Relaxed structures: Al0.125Ga0.875As/Al0.5Ga0.5As on GaAs(001)

Each layer is strained to the substrate's lattice, and an alloy is one quasirandom cell.

A superlattice of the two layers (Al16As48Ga32), relaxed in r2SCAN:
96
Lattice="7.9917 0 0 0 7.9917 0 0 0 33.9496" pbc="T T T"
Ga 3.997 3.998 0.705
Ga 7.991 3.998 0.701
Ga 3.996 7.99 0.705
Al 7.989 7.99 0.702
As 5.996 0.002 2.118
As 1.998 3.997 2.118
As 5.994 3.994 2.12
As 1.995 7.991 2.116
Ga 1.999 1.997 3.534
Al 5.992 1.997 3.532
Ga 2 5.994 3.533
Ga 5.993 5.994 3.531
As 3.997 1.999 4.946
As 7.99 1.998 4.944
As 0 5.994 4.946
As 3.996 5.993 4.947
Ga 0.002 0 6.36
Ga 3.994 0 6.361
Ga 0.002 3.996 6.36
Ga 3.994 3.996 6.36
As 5.994 0 7.773
As 1.999 3.997 7.773
As 5.993 3.996 7.772
As 1.998 7.991 7.774
Ga 1.998 1.999 9.186
Ga 5.994 1.999 9.186
Ga 1.998 5.992 9.186
Ga 5.994 5.992 9.186
As 0 1.996 10.601
As 3.996 1.998 10.6
As 0.001 5.995 10.599
As 3.995 5.994 10.599
Ga 0 3.997 12.009
Ga 3.996 3.998 12.011
Ga 3.995 7.99 12.015
Al 7.991 7.99 12.012
As 1.995 0 13.426
As 5.996 0.001 13.426
As 1.999 3.995 13.425
As 5.993 3.994 13.424
Ga 1.999 1.999 14.844
Al 5.993 1.998 14.838
Ga 1.999 5.992 14.84
Ga 5.993 5.991 14.837
As 3.999 1.999 16.254
As 7.988 1.995 16.253
As 0 5.996 16.252
As 3.996 5.993 16.253
Al 0.002 -0.001 17.668
Ga 0.001 3.997 17.664
Ga 3.994 3.997 17.668
Ga 3.995 7.991 17.668
As 1.997 -0.001 19.085
As 5.996 0.003 19.083
As 1.997 3.996 19.085
As 5.994 3.993 19.083
Al 1.999 1.998 20.497
Al 5.992 1.998 20.503
Al 1.999 5.993 20.494
Ga 5.992 5.992 20.496
As 0.001 1.997 21.914
As 3.995 1.996 21.915
As 0.002 5.995 21.913
As 3.994 5.996 21.914
Al 3.997 -0.001 23.335
Al 0 3.998 23.325
Ga 3.998 3.998 23.333
Al -0.001 7.991 23.331
As 1.998 0.001 24.745
As 5.995 0 24.746
As 1.996 3.995 24.744
As 5.997 3.996 24.745
Al 1.998 1.999 26.161
Ga 5.992 1.999 26.165
Ga 1.999 5.992 26.162
Ga 5.993 5.992 26.163
As 0.002 1.997 27.577
As 3.994 1.998 27.577
As 0 5.995 27.577
As 3.996 5.994 27.577
Ga 3.998 0 28.994
Al 7.991 0 28.991
Ga 3.998 3.997 28.991
Ga 7.99 3.998 28.99
As 1.995 0.001 30.408
As 5.997 0.002 30.41
As 1.999 3.995 30.408
As 5.993 3.994 30.41
Al 1.999 1.999 31.822
Al 5.993 1.998 31.827
Al 1.999 5.993 31.816
Ga 5.992 5.992 31.823
As 0.001 1.996 33.236
As 3.995 1.999 33.236
As 0.004 5.996 33.235
As 3.992 5.993 33.236
